Relaxed crystal structures

Ce3Pt2 (R-3), relaxed in r2SCAN:
{"group": "R-3", "cell": {"a": 8.973, "c": 17.192}, "sites": [["Ce", "3a", 0, 0, 0], ["Ce", "6c", 0, 0, 0.1993], ["Ce", "18f", 0.0133, 0.2611, 0.5931], ["Pt", "18f", 0.0171, 0.6155, 0.5708]]}

Lu3Pt2 (R-3), relaxed in r2SCAN:
{"group": "R-3", "cell": {"a": 8.477, "c": 16.379}, "sites": [["Lu", "3a", 0, 0, 0], ["Lu", "6c", 0, 0, 0.1972], ["Lu", "18f", 0.0054, 0.2573, 0.5924], ["Pt", "18f", 0.0155, 0.6195, 0.5715]]}

Ti2Pt6Al7 (R-3), relaxed in r2SCAN:
{"group": "R-3", "cell": {"a": 7.423, "c": 15.453}, "sites": [["Al", "3a", 0, 0, 0], ["Ti", "6c", 0, 0, 0.3335], ["Al", "18f", 0.3313, -0.001, 0.2153], ["Pt", "18f", 0.3314, -0.0005, 0.0546]]}

Hf2Ti7C6 (R-3), relaxed in r2SCAN:
{"group": "R-3", "cell": {"a": 5.452, "c": 22.345}, "sites": [["Ti", "3a", 0, 0, 0], ["Hf", "6c", 0, 0, 0.3334], ["Ti", "18f", 0.3324, 0.0002, 0.1083], ["C", "18f", 0.329, 0, 0.938]]}

Pt6Be2Al7 (C2/m), relaxed in r2SCAN:
{"group": "C2/m", "cell": {"a": 7.196, "b": 12.472, "c": 5.127, "beta": 90.51}, "sites": [["Al", "2a", 0, 0, 0], ["Al", "4g", 0, 0.333, 0], ["Be", "4i", 0.3475, 0, 0.6344], ["Al", "8j", 0.3276, 0.3383, 0.6409], ["Pt", "4i", 0.3395, 0, 0.1698], ["Pt", "8j", 0.333, 0.3347, 0.1654]]}

Pt6Be2Al7 (P-3m1), relaxed in r2SCAN:
{"group": "P-3m1", "cell": {"a": 4.102, "c": 15.621}, "sites": [["Al", "1a", 0, 0, 0], ["Be", "2c", 0, 0, 0.336], ["Pt", "2d", "1/3", "2/3", 0.0576], ["Al", "2d", "1/3", "2/3", 0.2201], ["Pt", "2d", "1/3", "2/3", 0.388], ["Al", "2d", "1/3", "2/3", 0.5492], ["Pt", "2d", "1/3", "2/3", 0.7185], ["Al", "2d", "1/3", "2/3", 0.8779]]}
